Relaxed structures from a DFT study of these cases:
- a Si dangling bond (backed by three N) with P in place of the Si near the interface of SiO2 on Si3N4
- a Si dangling bond (backed by three N) near the interface of SiO2 on Si3N4

They can include metastable forms and reference structures, such as a clean host or a free molecule. Learned potentials proposed many of the starting structures, and made any amorphous part.

A periodic cell (H10N81O75PSi96), relaxed in r2SCAN:
263
Lattice="11.3 0 0 0 11.3 0 0.0291 0.0511 25.4063" pbc="T T T"
O 6.308 10.146 0.138
Si 6.878 8.626 0.237
N 1.806 6.471 0.345
Si 3.22 9.734 0.31
O 10.517 10.584 0.315
O 9.009 5.897 0.366
N 10.726 7.863 0.423
Si 9.639 2.25 0.68
O 4.999 5.927 0.788
N 4.194 8.368 0.809
O 11.093 2.943 0.932
N 1.683 9.269 0.883
Si 1.163 2.011 1.05
Si 6.13 4.804 1.08
N 3.781 11.148 1.095
N 8.312 3.097 1.285
Si 3.485 3.828 1.325
Si 5.516 10.914 1.284
Si 10.019 6.615 1.407
N 6.273 1.042 1.619
O 2.565 2.534 1.668
N 5.096 3.515 1.725
N 9.269 0.863 1.816
N 6.637 7.965 1.823
Si 10.629 11.121 1.878
N 11.216 5.506 2
Si 1.539 6.129 1.966
Si 7.784 1.596 2.072
N 0.687 0.876 2.21
N 2.728 4.958 2.346
N 7.119 5.285 2.426
Si 5.039 8.414 2.369
Si 1.316 9.192 2.584
Si 5.527 2.159 2.728
Si 8.047 3.896 2.796
N 5.216 10.052 2.801
Si 7.404 6.927 2.949
N 9.16 7.11 2.896
N 10.991 9.769 2.855
Si 3.767 11.015 2.893
H 10.279 9.051 2.951
N 1.489 7.54 3.077
N 7.087 2.55 3.41
Si 10.992 4.614 3.453
H 3.637 6.874 3.457
N 2.399 10.175 3.534
N 4.314 1.265 3.639
N 0.888 3.421 3.743
N 9.502 3.845 3.732
N 4.41 7.48 3.68
Si 0.712 1.689 3.823
Si 2.395 4.233 3.862
H 9.728 1.861 4.082
N 10.466 1.273 4.435
Si 9.667 6.718 4.535
N 11.172 5.997 4.643
N 6.831 7.378 4.579
N 2.424 5.661 4.742
Si 1.357 6.919 4.725
N 1.957 1.14 4.904
N 3.439 3.509 5.021
Si 3.524 1.841 5.115
N 8.444 5.55 5.108
Si 1.906 10.722 5.119
H 7.422 2.455 5.199
Si 5.247 7.207 5.153
Si 9.036 4.016 5.451
N 0.335 10.404 5.673
Si 10.28 0.303 5.77
Si 7.79 6.839 5.921
N 9.273 7.771 5.85
N 8.071 2.705 5.956
Si 3.314 4.983 5.974
N 4.872 5.666 6.022
N 1.869 7.714 6.21
N 3.097 10.178 6.289
N 8.919 10.672 6.261
H 10.86 4.994 6.367
N 5.072 8.279 6.546
N 4.155 1.46 6.697
N 10.178 4.299 6.651
Si 3.369 8.53 6.81
Si 9.294 9.078 6.893
P 4.466 11.051 6.907
N 10.722 0.858 7.302
N 2.281 5.173 7.379
Si 5.794 5.262 7.433
N 7.006 6.548 7.398
Si 0.348 10.644 7.379
Si 7.467 2.486 7.543
N 6.047 3.526 7.631
Si 1.833 6.799 7.743
N 7.701 9.157 7.746
Si 7.979 10.894 7.735
Si 6.333 8.137 7.85
N 6.797 0.868 7.902
N 10.754 9.289 7.952
N 1.614 0.217 8.143
Si 4.665 2.523 8.082
Si 10.248 3.802 8.245
N 0.581 3.162 8.273
N 3.176 7.687 8.33
Si 0.516 1.499 8.405
N 8.918 2.725 8.509
Si 1.955 4.062 8.633
N 4.207 10.85 8.648
N 3.263 3.082 8.875
N 4.909 5.533 8.854
N 0.586 6.954 8.942
Si 5.663 0.359 9.216
N 8.869 11.177 9.182
Si 0.237 8.609 9.3
Si 4.305 7.008 9.446
Si 2.586 10.976 9.415
N 5.621 8.143 9.463
Si 9.393 1.474 9.594
N 10.216 4.865 9.59
H 5.269 4.963 9.612
N 5.092 1.843 9.704
N 1.694 9.55 9.862
N 11.077 1.277 9.972
H 9.364 4.848 10.131
N 1.706 4.827 10.169
Si 0.245 5.742 10.206
N 6.462 10.644 10.289
Si 3.566 2.292 10.416
N 2.406 0.996 10.666
Si 8.046 11.181 10.674
Si 5.864 9.137 10.842
N 10.901 8.69 10.891
N 8.425 1.583 10.989
N 3.862 6.494 11.038
H 8.792 7.055 11.046
Si 0.645 0.868 11.372
Si 2.925 5.021 11.355
Si 1.174 9.218 11.463
N 3.676 3.478 11.709
N 11.163 6.255 11.841
Si 9.971 7.547 11.77
O 7.038 8.742 11.931
N 4.463 9.183 11.91
N 8.702 10.755 12.229
Si 3.761 7.644 12.317
N 0.944 10.681 12.277
N 2.033 8.016 12.401
Si 9.078 1.169 12.496
N 10.777 1.601 12.599
O 2.229 5.415 12.784
O 5.618 4.748 12.925
Si 1.148 6.615 12.937
Si 7.434 9.942 13.003
N 6.086 11.071 13.033
Si 4.539 3.545 13.251
N 9.621 8.171 13.326
Si 4.606 10.255 13.314
H 10.191 8.99 13.522
O 3.258 11.14 13.527
O 5.42 2.252 13.596
O 8.05 1.63 13.693
N 4.659 7.059 13.752
Si 1.696 10.753 13.803
Si 6.017 5.971 13.91
O 7.466 6.761 13.896
Si 6.511 1.148 13.966
Si 0.118 1.898 14.133
O 1.219 3.073 14.167
O 0.833 6.881 14.519
Si 8.421 7.952 14.526
O 0.902 0.566 14.632
O 3.615 3.756 14.615
O 1.52 9.428 14.682
N 7.571 9.45 14.653
N 4.845 9.555 14.899
O 10.278 2.226 15.209
Si 4.519 7.925 15.244
O 6.2 5.167 15.32
Si 2.259 3.291 15.407
O 6.386 0.535 15.48
Si 1.531 8.02 15.461
Si 6.284 10.193 15.637
O 3.051 7.626 15.834
O 9.128 7.777 15.967
O 2.44 1.871 16.23
O 5.64 7.409 16.328
O 1.527 4.356 16.445
Si 6.338 5.978 16.71
Si 10.253 2.006 16.805
O 10.506 5.786 16.818
O 0.818 8.236 16.886
O 8.759 1.555 17.148
Si 9.313 6.792 17.233
O 6.162 9.956 17.248
O 0.094 0.967 17.259
O 7.833 6.106 17.331
Si 1.702 0.898 17.359
Si 0.219 4.668 17.402
O 1.978 10.575 17.472
O 10.592 3.366 17.578
O 5.477 5.141 17.75
Si 1.223 9.257 18.096
O 4.695 2.794 18.359
Si 7.983 1.79 18.537
O 7.289 3.256 18.584
Si 5.842 10.771 18.619
O 6.844 0.704 18.703
O 2.27 1.578 18.721
Si 5.81 3.913 18.731
O 9.684 7.507 18.656
O 11.099 9.714 18.728
O 4.385 0.163 18.756
O 0.613 5.127 18.889
Si 3.837 1.648 19.121
O 2.099 8.407 19.195
Si 9.991 8.847 19.539
O 9.066 1.493 19.693
O 8.57 9.576 19.767
O 6.041 9.841 19.938
O 5.741 4.614 20.18
O 3.843 6.565 20.203
Si 0.748 4.981 20.493
Si 2.514 7.475 20.478
O 3.937 2.118 20.663
O 1.848 3.813 20.71
O 1.325 6.446 20.937
Si 7.382 9.842 20.854
O 10.621 8.743 21.044
Si 4.843 5.613 21.08
Si 8.981 0.991 21.23
O 10.662 4.55 21.278
Si 3.14 3.246 21.502
O 7.678 11.327 21.488
O 10.253 0.064 21.597
O 2.896 8.459 21.721
O 8.966 2.411 22.017
O 3.992 4.548 21.968
O 5.802 6.534 21.974
O 7.286 8.71 22.011
Si 10.85 9.958 22.128
Si 10.048 3.551 22.447
O 1.128 10.265 22.364
O 2.665 2.455 22.804
Si 6.82 7.402 22.873
O 11.288 2.674 22.981
Si 2.198 9.209 22.963
O 8.101 6.485 23.277
O 10.135 9.459 23.486
Si 1.408 2.929 23.67
O 9.338 4.324 23.689
O 1.451 4.612 23.743
O 1.284 8.148 23.792
O 3.679 6.544 23.997
O 3.226 9.834 24.063
Si 8.338 5.359 24.434
N 6.116 7.787 24.388
Si 2.542 5.501 24.574
H 9.544 1.817 24.714
O 1.506 1.867 24.895
O 6.923 4.765 25.014
Si 4.706 7.168 25.127
Si 9.969 9.265 25.077
O 3.358 4.236 25.183
O 8.449 8.885 25.344
Si 1.084 7.991 25.385

A periodic cell (H10N81O75PSi96, charge +2), relaxed in HSE06:
263
Lattice="11.3 0 0 0 11.3 0 0.0291 0.0511 25.4063" pbc="T T T"
O 6.337 10.141 0.124
Si 6.897 8.616 0.222
N 1.828 6.468 0.345
Si 3.242 9.731 0.284
O 10.529 10.577 0.33
O 9.032 5.893 0.362
N 10.754 7.869 0.439
Si 9.674 2.253 0.687
O 5.012 5.927 0.8
N 4.221 8.373 0.796
N 1.708 9.264 0.869
O 11.116 2.952 0.974
Si 1.187 2.029 1.058
Si 6.148 4.807 1.074
N 3.807 11.143 1.087
N 8.331 3.086 1.28
Si 3.508 3.835 1.328
Si 5.545 10.905 1.263
Si 10.038 6.614 1.394
N 6.296 1.032 1.621
O 2.582 2.549 1.701
N 5.115 3.517 1.733
N 9.305 0.874 1.846
N 6.652 7.959 1.816
Si 10.654 11.121 1.873
N 11.237 5.514 2.009
Si 1.558 6.128 1.959
Si 7.809 1.591 2.062
N 0.709 0.885 2.224
Si 5.06 8.414 2.346
N 2.754 4.967 2.357
N 7.137 5.281 2.427
Si 1.334 9.174 2.547
Si 5.557 2.161 2.709
Si 8.066 3.893 2.776
N 5.245 10.051 2.791
Si 7.422 6.923 2.93
N 9.177 7.104 2.893
H 10.317 9.056 2.937
N 11.028 9.778 2.87
Si 3.805 11.004 2.863
N 1.512 7.539 3.075
N 7.111 2.544 3.403
H 3.668 6.867 3.439
Si 11.01 4.627 3.452
N 2.435 10.152 3.508
N 4.339 1.259 3.64
N 9.52 3.855 3.724
N 4.416 7.501 3.674
Si 0.713 1.713 3.802
N 0.906 3.432 3.762
Si 2.415 4.236 3.857
H 9.719 1.795 4.049
N 10.49 1.302 4.47
Si 9.677 6.715 4.519
N 6.844 7.374 4.569
N 11.189 6.008 4.655
Si 1.377 6.923 4.71
N 2.43 5.654 4.752
N 1.956 1.127 4.904
N 3.455 3.503 5.041
Si 1.882 10.707 5.015
Si 3.522 1.836 5.057
H 7.44 2.464 5.133
N 8.465 5.552 5.12
Si 5.261 7.231 5.131
Si 9.05 4.012 5.426
N 0.357 10.384 5.672
Si 10.31 0.304 5.766
N 9.276 7.78 5.834
N 8.062 2.709 5.92
Si 7.798 6.843 5.905
Si 3.323 4.994 5.976
N 4.866 5.703 6.031
N 1.92 7.731 6.202
H 10.871 4.972 6.336
N 3.07 10.235 6.292
N 8.955 10.693 6.274
N 5.097 8.348 6.518
N 10.201 4.267 6.625
N 4.018 1.454 6.778
Si 3.414 8.534 6.816
Si 9.286 9.076 6.87
N 10.829 0.811 7.316
P 3.348 0.107 7.355
N 2.307 5.189 7.398
Si 5.797 5.288 7.42
N 7.006 6.562 7.386
Si 0.354 10.581 7.362
Si 7.461 2.463 7.487
N 6.038 3.523 7.607
Si 1.85 6.819 7.741
N 7.7 9.163 7.707
Si 7.97 10.887 7.715
N 6.744 0.831 7.809
Si 6.338 8.141 7.835
N 10.757 9.269 7.954
N 1.784 0.22 8.117
Si 4.677 2.597 8.155
Si 10.238 3.797 8.221
N 0.593 3.17 8.276
N 3.186 7.722 8.336
Si 0.544 1.529 8.419
N 8.93 2.678 8.456
Si 1.956 4.094 8.652
N 4.071 10.897 8.723
N 3.236 3.07 8.911
N 4.924 5.534 8.854
N 0.595 6.947 8.941
Si 5.656 0.37 9.145
N 8.843 11.169 9.158
Si 0.187 8.569 9.319
Si 4.313 7.013 9.447
N 5.615 8.162 9.439
Si 9.404 1.441 9.561
N 10.211 4.85 9.571
H 5.332 5.016 9.625
N 5.082 1.834 9.698
Si 2.53 10.943 9.676
N 11.114 1.186 9.94
N 1.606 9.559 9.895
H 9.36 4.836 10.114
N 1.698 4.832 10.178
Si 0.232 5.731 10.213
N 6.423 10.65 10.224
Si 3.563 2.307 10.46
N 2.381 1.008 10.746
Si 8.01 11.191 10.654
Si 5.847 9.147 10.833
N 8.441 1.586 10.946
N 10.839 8.65 10.893
N 3.854 6.499 11.024
H 8.75 6.984 11.067
Si 0.583 0.853 11.43
Si 2.924 5.031 11.362
Si 1.087 9.181 11.507
N 3.666 3.485 11.716
N 11.144 6.234 11.841
Si 9.92 7.497 11.791
O 7.031 8.764 11.892
N 4.433 9.19 11.875
N 8.666 10.772 12.201
Si 3.743 7.646 12.312
N 0.9 10.662 12.284
N 2.002 7.998 12.376
Si 9.044 1.181 12.48
N 10.751 1.609 12.589
O 2.224 5.418 12.779
O 5.571 4.753 12.931
Si 1.129 6.6 12.945
Si 7.415 9.943 12.997
N 6.064 11.07 12.995
Si 4.511 3.549 13.285
N 9.576 8.162 13.319
Si 4.593 10.25 13.307
H 10.175 8.951 13.536
O 3.232 11.117 13.485
O 8.003 1.656 13.64
O 5.379 2.241 13.576
N 4.635 7.074 13.731
Si 1.681 10.741 13.81
Si 6.479 1.147 13.944
Si 5.988 5.977 13.912
O 7.427 6.77 13.87
Si 0.086 1.895 14.148
O 1.161 3.085 14.192
O 0.813 6.884 14.511
Si 8.381 7.944 14.531
O 0.894 0.569 14.602
O 3.567 3.741 14.617
N 7.544 9.451 14.636
O 1.497 9.41 14.659
N 4.831 9.556 14.879
O 10.213 2.15 15.192
Si 4.499 7.927 15.237
O 6.176 5.172 15.309
O 6.371 0.53 15.445
Si 2.214 3.291 15.433
Si 1.511 8.016 15.468
Si 6.264 10.196 15.636
O 3.034 7.624 15.812
O 9.09 7.766 15.959
O 2.394 1.87 16.235
O 5.623 7.406 16.302
O 1.499 4.369 16.451
Si 6.313 5.972 16.709
Si 10.214 1.984 16.802
O 10.485 5.804 16.831
O 0.809 8.245 16.884
O 8.732 1.529 17.164
Si 9.281 6.795 17.242
O 6.131 9.968 17.236
O 0.073 0.97 17.258
O 7.803 6.107 17.323
Si 1.676 0.898 17.382
Si 0.183 4.668 17.404
O 10.547 3.371 17.512
O 1.952 10.577 17.475
O 5.449 5.126 17.731
Si 1.212 9.256 18.107
O 4.672 2.789 18.363
Si 7.957 1.785 18.55
O 7.263 3.247 18.568
Si 5.82 10.768 18.626
O 6.822 0.695 18.708
O 2.257 1.575 18.73
Si 5.79 3.906 18.723
O 9.643 7.518 18.654
O 11.088 9.698 18.736
O 4.366 0.157 18.758
O 0.574 5.078 18.897
Si 3.824 1.641 19.129
O 2.099 8.401 19.184
Si 9.968 8.848 19.544
O 9.033 1.504 19.712
O 8.555 9.584 19.77
O 6.029 9.831 19.934
O 5.737 4.619 20.162
O 3.847 6.568 20.206
Si 0.742 4.966 20.497
Si 2.512 7.468 20.466
O 3.928 2.108 20.668
O 1.845 3.808 20.726
O 1.321 6.437 20.908
Si 7.367 9.842 20.854
O 10.597 8.743 21.049
Si 4.845 5.609 21.072
Si 8.962 0.986 21.242
O 10.664 4.539 21.296
Si 3.143 3.242 21.503
O 7.661 11.321 21.498
O 10.233 0.058 21.606
O 2.883 8.456 21.709
O 8.971 2.398 22.041
O 3.998 4.543 21.959
O 5.809 6.518 21.974
O 7.278 8.704 22.005
Si 10.838 9.956 22.124
O 1.115 10.26 22.362
Si 10.052 3.54 22.454
O 2.676 2.457 22.813
Si 6.829 7.39 22.855
Si 2.194 9.211 22.944
O 11.292 2.674 23.008
O 8.109 6.479 23.275
O 10.146 9.457 23.498
Si 1.419 2.933 23.669
O 9.345 4.311 23.7
O 1.467 4.61 23.758
O 1.299 8.144 23.788
O 3.699 6.536 24.006
O 3.227 9.835 24.049
Si 8.353 5.356 24.426
N 6.138 7.774 24.385
Si 2.563 5.494 24.57
H 9.601 1.799 24.73
O 1.525 1.888 24.913
O 6.943 4.765 25.025
Si 4.73 7.159 25.121
Si 9.985 9.261 25.079
O 3.375 4.234 25.194
Si 1.104 7.982 25.371
O 8.475 8.875 25.378

A periodic cell (H10N81O75PSi96, charge +1, net moment 1 μB), relaxed in HSE06:
263
Lattice="11.3 0 0 0 11.3 0 0.0291 0.0511 25.4063" pbc="T T T"
O 6.314 10.147 0.137
Si 6.878 8.626 0.236
Si 3.225 9.734 0.301
O 10.513 10.584 0.328
O 9.023 5.896 0.364
N 1.811 6.478 0.357
N 10.733 7.874 0.442
Si 9.651 2.26 0.69
O 5.003 5.93 0.798
N 4.205 8.376 0.808
N 1.691 9.272 0.888
O 11.096 2.958 0.964
Si 1.167 2.035 1.061
Si 6.138 4.808 1.078
N 3.786 11.148 1.093
N 8.313 3.097 1.288
Si 3.491 3.843 1.333
Si 5.521 10.913 1.278
Si 10.023 6.619 1.405
N 6.28 1.039 1.621
O 2.565 2.556 1.693
N 5.101 3.522 1.729
N 9.281 0.878 1.831
N 6.636 7.968 1.827
Si 10.635 11.13 1.878
N 11.221 5.519 2.013
Si 1.541 6.139 1.974
Si 7.791 1.599 2.068
N 0.692 0.889 2.217
N 2.736 4.973 2.358
N 7.123 5.287 2.428
Si 5.043 8.422 2.364
Si 1.317 9.195 2.576
Si 5.537 2.165 2.712
Si 8.049 3.899 2.791
N 5.217 10.06 2.801
Si 7.407 6.928 2.943
N 9.161 7.11 2.896
H 10.291 9.063 2.944
N 11.001 9.783 2.865
Si 3.77 11.017 2.876
N 1.492 7.55 3.086
N 7.091 2.55 3.407
Si 10.993 4.628 3.459
H 3.642 6.887 3.464
N 2.404 10.179 3.535
N 4.317 1.27 3.628
N 9.504 3.855 3.733
N 4.406 7.504 3.687
Si 0.7 1.707 3.812
N 0.888 3.432 3.755
Si 2.394 4.242 3.861
H 9.719 1.845 4.073
N 10.467 1.285 4.447
Si 9.66 6.717 4.527
N 6.833 7.383 4.576
N 2.417 5.665 4.747
N 11.171 6.007 4.654
Si 1.355 6.926 4.722
N 1.951 1.151 4.899
N 3.442 3.518 5.032
Si 3.511 1.852 5.061
N 8.439 5.553 5.107
Si 5.252 7.231 5.146
Si 1.876 10.739 5.081
H 7.43 2.458 5.162
Si 9.034 4.02 5.442
N 0.336 10.41 5.686
Si 10.278 0.309 5.772
N 9.267 7.772 5.844
N 8.062 2.707 5.936
Si 7.788 6.845 5.913
Si 3.309 4.999 5.976
N 4.857 5.702 6.034
N 1.891 7.721 6.212
N 3.09 10.196 6.285
N 8.923 10.672 6.262
H 10.839 5.002 6.366
N 5.089 8.337 6.536
N 10.166 4.3 6.65
N 4.13 1.45 6.692
Si 3.387 8.507 6.815
Si 9.292 9.075 6.885
P 4.197 11.144 7.031
N 10.712 0.851 7.313
N 2.285 5.177 7.384
Si 5.79 5.278 7.426
N 6.999 6.555 7.391
Si 0.326 10.641 7.39
Si 7.462 2.477 7.513
N 6.039 3.525 7.61
Si 1.838 6.8 7.748
N 7.7 9.158 7.733
Si 7.982 10.886 7.731
N 6.762 0.841 7.853
Si 6.34 8.136 7.853
N 10.743 9.281 7.952
N 1.606 0.212 8.145
Si 4.677 2.562 8.118
Si 10.234 3.799 8.241
N 0.571 3.16 8.269
N 3.19 7.685 8.329
Si 0.503 1.501 8.413
N 8.9 2.716 8.495
Si 1.942 4.065 8.63
N 4.171 10.869 8.661
N 3.246 3.068 8.866
N 4.921 5.526 8.858
N 0.589 6.951 8.937
Si 5.678 0.372 9.207
N 8.845 11.18 9.179
Si 0.22 8.595 9.302
Si 4.315 7.001 9.451
N 5.621 8.146 9.456
Si 2.517 10.979 9.464
Si 9.38 1.471 9.587
N 10.212 4.86 9.584
H 5.307 4.981 9.62
N 5.079 1.841 9.696
N 1.673 9.539 9.863
N 11.063 1.267 9.969
H 9.357 4.868 10.119
N 1.703 4.826 10.161
Si 0.241 5.737 10.204
N 6.444 10.643 10.272
Si 3.544 2.292 10.42
N 2.384 0.996 10.669
Si 8.03 11.182 10.677
Si 5.864 9.131 10.847
N 10.888 8.673 10.888
N 8.413 1.581 10.978
N 3.863 6.485 11.03
H 8.788 7.027 11.039
Si 2.922 5.019 11.349
Si 0.605 0.858 11.387
Si 1.155 9.2 11.469
N 3.663 3.471 11.699
N 11.162 6.248 11.835
Si 9.958 7.528 11.772
O 7.054 8.748 11.906
N 4.466 9.164 11.901
N 8.692 10.761 12.222
Si 3.759 7.631 12.316
N 0.932 10.672 12.266
N 2.03 8.006 12.385
Si 9.059 1.175 12.493
N 10.764 1.594 12.595
O 2.227 5.414 12.772
O 5.587 4.735 12.929
Si 1.146 6.611 12.934
Si 7.435 9.934 13.002
N 6.083 11.056 13.015
Si 4.516 3.53 13.258
N 9.595 8.162 13.316
Si 4.609 10.235 13.309
H 10.181 8.961 13.533
O 3.257 11.111 13.492
O 5.392 2.229 13.573
O 8.021 1.64 13.668
N 4.648 7.05 13.743
Si 1.698 10.742 13.79
Si 6.492 1.138 13.95
Si 6.001 5.958 13.911
O 7.443 6.753 13.877
Si 0.102 1.883 14.139
O 1.168 3.083 14.194
O 0.83 6.886 14.506
Si 8.399 7.934 14.521
O 0.921 0.567 14.605
O 3.581 3.727 14.604
N 7.56 9.438 14.645
O 1.511 9.419 14.661
N 4.844 9.541 14.886
O 10.236 2.145 15.197
Si 4.513 7.914 15.238
O 6.193 5.158 15.314
Si 2.228 3.287 15.421
O 6.377 0.523 15.457
Si 1.526 8.021 15.456
Si 6.276 10.186 15.632
O 3.044 7.624 15.818
O 9.106 7.754 15.955
O 2.409 1.873 16.241
O 5.632 7.394 16.314
O 1.521 4.367 16.45
Si 6.328 5.964 16.707
Si 10.233 1.982 16.8
O 10.5 5.798 16.833
O 0.821 8.246 16.878
O 8.747 1.539 17.167
Si 9.294 6.788 17.237
O 6.143 9.961 17.238
O 0.084 0.963 17.267
O 7.818 6.098 17.327
Si 1.688 0.896 17.378
Si 0.204 4.664 17.398
O 10.572 3.366 17.517
O 1.965 10.576 17.483
O 5.466 5.121 17.737
Si 1.218 9.254 18.101
O 4.684 2.79 18.38
Si 7.97 1.783 18.551
O 7.275 3.245 18.586
Si 5.832 10.766 18.62
O 6.836 0.693 18.706
O 2.266 1.572 18.732
Si 5.802 3.907 18.734
O 9.652 7.514 18.653
O 11.093 9.694 18.734
O 4.379 0.16 18.762
O 0.59 5.08 18.894
Si 3.83 1.64 19.135
O 2.099 8.401 19.189
Si 9.975 8.844 19.543
O 9.045 1.497 19.713
O 8.56 9.578 19.775
O 6.035 9.832 19.933
O 5.744 4.628 20.17
O 3.844 6.571 20.213
Si 0.742 4.967 20.494
Si 2.508 7.471 20.473
O 3.924 2.105 20.677
O 1.844 3.809 20.729
O 1.317 6.437 20.912
Si 7.37 9.842 20.855
Si 4.844 5.614 21.077
O 10.601 8.743 21.05
Si 8.966 0.987 21.244
O 10.659 4.542 21.286
Si 3.14 3.243 21.509
O 7.663 11.322 21.497
O 10.234 0.058 21.612
O 2.872 8.454 21.72
O 8.968 2.401 22.037
O 3.999 4.543 21.958
O 5.8 6.527 21.982
O 7.271 8.709 22.01
Si 10.835 9.954 22.132
O 1.111 10.259 22.37
Si 10.046 3.548 22.452
O 2.669 2.468 22.821
Si 6.818 7.4 22.869
O 11.288 2.687 23.002
Si 2.185 9.208 22.96
O 8.098 6.489 23.282
O 10.133 9.456 23.499
Si 1.411 2.946 23.676
O 9.332 4.324 23.689
O 1.456 4.623 23.759
O 1.283 8.15 23.803
O 3.682 6.548 24.013
O 3.216 9.834 24.062
Si 8.342 5.363 24.431
N 6.121 7.785 24.392
Si 2.546 5.508 24.583
H 9.571 1.822 24.727
O 1.508 1.897 24.913
O 6.932 4.77 25.024
Si 4.715 7.168 25.131
Si 9.968 9.267 25.085
O 3.358 4.245 25.196
Si 1.087 7.994 25.39
O 8.454 8.886 25.372
